Relaxed structures: P4/nmm BiOI(001) on Pmc21 ScAlN2(010) [wurtzite (10-10)]

6 cells of BiOI(001) on 6 of ScAlN2(010), with [100] along [20-1]; the film is strained by +4.6% and −1.8% in the plane and +1.1% along its normal. The learned potential PET-MAD placed the film on the substrate, for up to three pairs of terminations. DFT then relaxed up to 6 Å on each side of the interface, with the rest of the substrate held and the rest of the film rigid, and the same atoms of each slab alone.

The interface (48 Al, 24 Bi, 24 I, 96 N, 24 O and 48 Sc atoms), relaxed in r2SCAN+rVV10:
264
Lattice="6.6435 4.9339 0 -6.6435 9.8678 0 0 0 53.76" pbc="T T F"
N -0.006 2.862 7
N 3.315 2.862 7
Sc -0.006 4.903 6.975
Sc 3.316 4.903 6.975
N -3.328 7.796 7
N -0.006 7.796 7
N 3.315 7.796 7
Sc -3.328 9.837 6.975
Sc -0.006 9.837 6.975
Sc 3.316 9.837 6.975
N -0.006 12.73 7
Sc -0.006 14.771 6.975
Al 1.654 2.433 7.837
Al -1.667 7.367 7.837
Al 1.654 7.366 7.837
Al 4.976 7.367 7.837
Al -1.667 12.3 7.837
Al 1.654 12.3 7.837
N -1.667 5.445 7.982
N 1.654 5.445 7.982
N 4.976 5.445 7.982
N -4.989 10.379 7.982
N -1.667 10.379 7.982
N 1.654 10.379 7.982
N -1.666 2.97 9.651
N 1.655 2.97 9.651
N -4.988 7.904 9.651
N -1.666 7.904 9.651
N 1.655 7.904 9.651
N -1.666 12.838 9.651
Al -1.666 4.844 9.771
Al 1.656 4.844 9.771
Al 4.978 4.844 9.771
Al -4.988 9.778 9.771
Al -1.666 9.778 9.771
Al 1.656 9.778 9.771
N -0.005 0.309 10.676
Sc -0.004 2.473 10.723
Sc 3.318 2.473 10.723
N -3.326 5.243 10.676
N -0.005 5.243 10.676
N 3.317 5.243 10.676
Sc -3.325 7.407 10.723
Sc -0.004 7.407 10.723
Sc 3.318 7.407 10.723
N -3.326 10.177 10.676
N -0.005 10.177 10.676
Sc -0.004 12.341 10.723
Sc 0 0.003 12.793
N 0 2.775 12.84
N 3.322 2.775 12.84
Sc -3.322 4.937 12.793
Sc 0 4.937 12.793
Sc 3.322 4.937 12.793
N -3.322 7.709 12.84
N 0 7.709 12.84
N 3.322 7.709 12.84
Sc -3.322 9.871 12.793
Sc 0 9.871 12.793
N 0 12.643 12.84
Al 1.661 2.375 13.768
Al -1.661 7.309 13.768
Al 1.661 7.309 13.768
Al 4.983 7.309 13.768
Al -1.661 12.243 13.768
Al 1.661 12.243 13.768
N -1.661 5.431 13.886
N 1.661 5.431 13.886
N 4.983 5.431 13.886
N -4.983 10.364 13.886
N -1.661 10.364 13.886
N 1.661 10.364 13.886
N -1.661 2.964 15.539
N 1.661 2.964 15.539
N -4.983 7.897 15.539
N -1.661 7.897 15.539
N 1.661 7.897 15.539
N -1.661 12.831 15.539
Al -1.661 4.842 15.658
Al 1.661 4.842 15.658
Al 4.983 4.842 15.658
Al -4.983 9.776 15.658
Al -1.661 9.776 15.658
Al 1.661 9.776 15.658
N 0 0.308 16.585
Sc 0 2.47 16.633
Sc 3.322 2.47 16.633
N -3.322 5.242 16.585
N 0 5.242 16.585
N 3.322 5.242 16.585
Sc -3.322 7.404 16.633
Sc 0 7.404 16.633
Sc 3.322 7.404 16.633
N -3.322 10.176 16.585
N 0 10.176 16.585
Sc 0 12.338 16.633
Sc 0 0.003 18.708
Sc -3.322 4.937 18.708
Sc 0 4.937 18.708
Sc 3.322 4.937 18.708
Sc -3.322 9.871 18.708
Sc 0 9.871 18.708
N 0 2.775 18.756
N 3.322 2.775 18.756
N -3.322 7.709 18.756
N 0 7.709 18.756
N 3.322 7.709 18.756
N 0 12.643 18.756
Al 1.661 2.375 19.683
Al -1.661 7.309 19.683
Al 1.661 7.309 19.683
Al 4.983 7.309 19.683
Al -1.661 12.243 19.683
Al 1.661 12.243 19.683
N -1.661 5.431 19.802
N 1.661 5.431 19.802
N 4.983 5.431 19.802
N -4.983 10.364 19.802
N -1.661 10.364 19.802
N 1.661 10.364 19.802
N -1.661 2.964 21.454
N 1.661 2.964 21.454
N -4.983 7.897 21.454
N -1.661 7.897 21.454
N 1.661 7.897 21.454
N -1.661 12.831 21.454
Al -1.661 4.842 21.573
Al 1.661 4.842 21.573
Al 4.983 4.842 21.573
Al -4.983 9.776 21.573
Al -1.661 9.776 21.573
Al 1.661 9.776 21.573
N 0 0.308 22.5
Sc 0 2.47 22.548
Sc 3.322 2.47 22.548
N -3.322 5.242 22.5
N 0 5.242 22.5
N 3.322 5.242 22.5
Sc -3.322 7.404 22.548
Sc 0 7.404 22.548
Sc 3.322 7.404 22.548
N -3.322 10.176 22.5
N 0 10.176 22.5
Sc 0 12.338 22.548
Sc -3.317 4.936 24.616
Sc 0.005 4.94 24.618
Sc 3.333 4.937 24.615
Sc -6.638 9.864 24.615
Sc -3.312 9.867 24.615
Sc 0.011 9.871 24.62
N 0.003 2.781 24.664
N 3.334 2.777 24.666
N -3.314 7.71 24.668
N 0.005 7.711 24.673
N 3.331 7.713 24.67
N 0.012 12.64 24.67
Al 1.666 2.367 25.566
Al -1.658 7.304 25.592
Al 1.669 7.31 25.586
Al 4.991 7.307 25.591
Al -1.65 12.238 25.587
Al 1.675 12.236 25.591
N -1.659 5.427 25.686
N 1.673 5.435 25.675
N 4.993 5.43 25.688
N -4.976 10.36 25.676
N -1.651 10.361 25.684
N 1.672 10.357 25.696
N 1.664 2.963 27.346
N -1.66 2.961 27.39
N -4.968 7.904 27.381
N -1.659 7.895 27.387
N 1.674 7.888 27.389
N -1.637 12.833 27.38
Al -1.674 4.878 27.491
Al 1.674 4.872 27.47
Al 5.004 4.875 27.491
Al -4.976 9.823 27.487
Al -1.652 9.812 27.487
Al 1.68 9.807 27.505
N 0.017 0.421 28.306
N 0.008 5.312 28.265
N 3.329 5.291 28.315
N -3.312 5.373 28.321
N 0.009 10.238 28.308
N -3.314 10.289 28.285
Sc 0.026 2.457 28.415
Sc 3.318 2.465 28.394
Sc 3.33 7.323 28.416
Sc -3.319 7.401 28.45
Sc 0.004 7.357 28.415
Sc 0.022 12.271 28.406
I 1.986 2.633 31.23
I 3.146 8.367 31.313
I -2.374 9.159 31.301
I 0.987 11.753 31.309
I 5.329 5.073 31.37
I -0.135 6.009 31.385
Bi 2.661 5.556 33.174
Bi -2.917 6.379 33.223
Bi 0.361 8.762 33.214
Bi -5.164 9.606 33.173
Bi -0.702 3.051 33.263
Bi -1.823 12.108 33.251
O -3.486 10.882 34.341
O 0.384 1.402 34.415
O 3.707 3.854 34.421
O 0.931 4.245 34.36
O -1.823 4.689 34.41
O 4.27 6.765 34.369
O 1.505 7.177 34.433
O -1.274 7.583 34.391
O -4.041 7.99 34.418
O 2.061 10.057 34.351
O -0.724 10.459 34.414
O -0.166 13.31 34.36
Bi 2.057 2.648 35.594
Bi 5.379 5.115 35.594
Bi -0.157 5.937 35.594
Bi 3.164 8.404 35.594
Bi -2.372 9.226 35.594
Bi 0.95 11.693 35.594
I -0.724 3.04 37.429
I 2.598 5.507 37.429
I -2.938 6.33 37.429
I 0.384 8.797 37.429
I -5.152 9.619 37.429
I -1.831 12.086 37.429
I 2.056 2.639 40.687
I 5.378 5.106 40.687
I -0.159 5.928 40.687
I 3.163 8.395 40.687
I -2.373 9.217 40.687
I 0.949 11.684 40.687
Bi -0.721 3.053 42.525
Bi 2.6 5.52 42.525
Bi -2.936 6.342 42.525
Bi 0.386 8.809 42.525
Bi -5.15 9.632 42.525
Bi -1.829 12.098 42.525
O 0.389 1.404 43.744
O 3.711 3.871 43.744
O 0.944 4.282 43.704
O -1.825 4.693 43.744
O 4.266 6.749 43.704
O 1.497 7.16 43.744
O -1.27 7.571 43.704
O -4.04 7.982 43.744
O 2.052 10.038 43.704
O -0.718 10.449 43.744
O -3.485 10.86 43.704
O -0.163 13.327 43.704
Bi 2.063 2.647 44.921
Bi 5.385 5.114 44.921
Bi -0.151 5.937 44.921
Bi 3.17 8.404 44.921
Bi -2.366 9.226 44.921
Bi 0.956 11.693 44.921
I -0.718 3.036 46.756
I 2.604 5.503 46.756
I -2.932 6.325 46.756
I 0.39 8.793 46.756
I -5.146 9.615 46.756
I -1.825 12.082 46.756

The strained slab of P4/nmm BiOI(001) alone (24 Bi, 24 I and 24 O atoms), relaxed in r2SCAN+rVV10:
72
Lattice="6.6435 4.9339 0 -6.6435 9.8678 0 0 0 28.8" pbc="T T F"
I 2.059 2.601 6.702
I 5.383 5.068 6.705
I -0.153 5.889 6.707
I 3.167 8.356 6.706
I -2.368 9.181 6.706
I 0.954 11.647 6.707
Bi -0.692 3.049 8.543
Bi 2.63 5.515 8.543
Bi -2.909 6.336 8.543
Bi 0.413 8.803 8.544
Bi -5.124 9.626 8.544
Bi -1.802 12.092 8.543
O 0.955 4.264 9.715
O 4.277 6.729 9.715
O -1.259 7.552 9.715
O 2.063 10.02 9.715
O -3.473 10.843 9.715
O -0.151 13.309 9.715
O 0.401 1.386 9.763
O 3.724 3.853 9.762
O -1.812 4.675 9.762
O 1.51 7.141 9.762
O -4.027 7.965 9.761
O -0.705 10.432 9.763
Bi 2.071 2.632 10.936
Bi 5.393 5.099 10.936
Bi -0.143 5.921 10.936
Bi 3.178 8.388 10.936
Bi -2.358 9.21 10.936
Bi 0.964 11.677 10.936
I -0.709 3.025 12.771
I 2.612 5.492 12.771
I -2.924 6.314 12.771
I 0.398 8.781 12.771
I -5.138 9.603 12.771
I -1.816 12.07 12.771
I 2.07 2.623 16.029
I 5.392 5.09 16.029
I -0.145 5.912 16.029
I 3.177 8.379 16.029
I -2.359 9.201 16.029
I 0.963 11.668 16.029
Bi -0.707 3.037 17.866
Bi 2.615 5.504 17.866
Bi -2.922 6.326 17.866
Bi 0.4 8.793 17.866
Bi -5.136 9.616 17.866
Bi -1.814 12.083 17.866
O 0.959 4.266 19.045
O 4.28 6.733 19.045
O -1.256 7.555 19.045
O 2.066 10.022 19.045
O -3.47 10.844 19.045
O -0.149 13.311 19.045
O 0.404 1.388 19.085
O 3.725 3.855 19.085
O -1.811 4.677 19.085
O 1.511 7.144 19.085
O -4.025 7.966 19.085
O -0.704 10.433 19.085
Bi 2.077 2.631 20.262
Bi 5.399 5.098 20.262
Bi -0.137 5.921 20.262
Bi 3.184 8.388 20.262
Bi -2.352 9.21 20.262
Bi 0.97 11.677 20.262
I -0.703 3.02 22.098
I 2.619 5.487 22.098
I -2.918 6.31 22.098
I 0.404 8.777 22.098
I -5.132 9.599 22.098
I -1.81 12.066 22.098
